Relaxed structures: HfSe3 on MoSi2N4

In the stack, the two sheets are strained by up to about 3% to share a cell.

The stack (Hf8Mo11N44Se24Si22), relaxed in r2SCAN+rVV10:
109
Lattice="7.5478 0 0 0.2769 10.6279 0 0 0 30.5081" pbc="T T F"
N 3.246 0.644 7.009
N 0.527 1.609 7.009
N 5.354 2.576 7.009
N 2.635 3.542 7.009
N 7.463 4.508 7.009
N 4.743 5.475 7.009
N 2.024 6.441 7.008
N 6.852 7.407 7.009
N 4.133 8.374 7.009
N 1.413 9.339 7.009
N 6.242 10.306 7.009
Si 1.615 0.321 7.5
Si 6.443 1.288 7.499
Si 3.723 2.254 7.5
Si 1.004 3.22 7.499
Si 5.832 4.187 7.499
Si 3.112 5.153 7.499
Si 0.393 6.119 7.5
Si 5.221 7.085 7.5
Si 2.502 8.051 7.5
Si 7.33 9.017 7.499
Si 4.611 9.984 7.5
N 1.592 0.322 9.235
N 6.42 1.288 9.234
N 3.699 2.255 9.235
N 0.98 3.221 9.235
N 5.809 4.188 9.235
N 3.089 5.154 9.234
N 0.37 6.12 9.235
N 5.198 7.087 9.235
N 2.479 8.052 9.235
N 7.307 9.018 9.235
N 4.587 9.984 9.235
Mo 7.521 0 10.479
Mo 4.801 0.967 10.479
Mo 2.081 1.933 10.48
Mo 6.91 2.899 10.479
Mo 4.191 3.865 10.479
Mo 1.47 4.831 10.479
Mo 6.299 5.799 10.479
Mo 3.58 6.764 10.479
Mo 0.86 7.73 10.479
Mo 5.688 8.697 10.48
Mo 2.969 9.662 10.48
N 1.593 0.322 11.724
N 6.42 1.288 11.72
N 3.699 2.255 11.723
N 0.98 3.222 11.725
N 5.809 4.188 11.721
N 3.089 5.153 11.721
N 0.369 6.12 11.724
N 5.198 7.089 11.724
N 2.479 8.051 11.722
N 7.307 9.017 11.722
N 4.587 9.986 11.725
Si 1.615 0.321 13.459
Si 6.443 1.288 13.453
Si 3.723 2.255 13.458
Si 1.004 3.221 13.462
Si 5.832 4.188 13.456
Si 3.112 5.153 13.456
Si 0.394 6.119 13.459
Si 5.221 7.088 13.46
Si 2.502 8.051 13.457
Si 7.331 9.017 13.457
Si 4.611 9.985 13.461
N 0.525 1.608 13.945
N 5.356 2.577 13.938
N 4.743 5.476 13.941
N 2.025 6.44 13.945
N 4.131 8.376 13.949
N 1.414 9.338 13.942
N 6.244 10.306 13.944
N 3.245 0.646 13.955
N 2.636 3.543 13.95
N 7.462 4.509 13.95
N 6.853 7.407 13.951
Se 1.4 5.105 17.348
Se 5.207 7.447 17.346
Se 1.531 10.421 17.349
Se 1.3 2.142 17.362
Se 5.066 2.135 17.364
Se 5.177 5.095 17.366
Se 1.433 7.455 17.353
Se 5.299 10.411 17.361
Hf 3.161 0.962 18.955
Hf 6.936 0.961 18.952
Hf 3.3 6.277 18.95
Hf 7.075 6.277 18.951
Se 3.229 3.62 19.952
Se 7.003 3.619 19.952
Se 3.367 8.933 19.951
Se 7.141 8.933 19.951
Se 1.273 0.962 20.908
Se 5.048 0.962 20.909
Se 1.413 6.276 20.907
Se 5.187 6.277 20.907
Hf 1.343 3.619 21.908
Hf 5.117 3.62 21.908
Hf 1.481 8.933 21.907
Hf 5.255 8.933 21.908
Se 3.21 2.445 23.506
Se 6.984 2.445 23.507
Se 3.249 4.795 23.506
Se 7.023 4.795 23.506
Se 3.349 7.759 23.507
Se 7.123 7.759 23.506
Se 3.387 10.108 23.506
Se 7.161 10.108 23.506
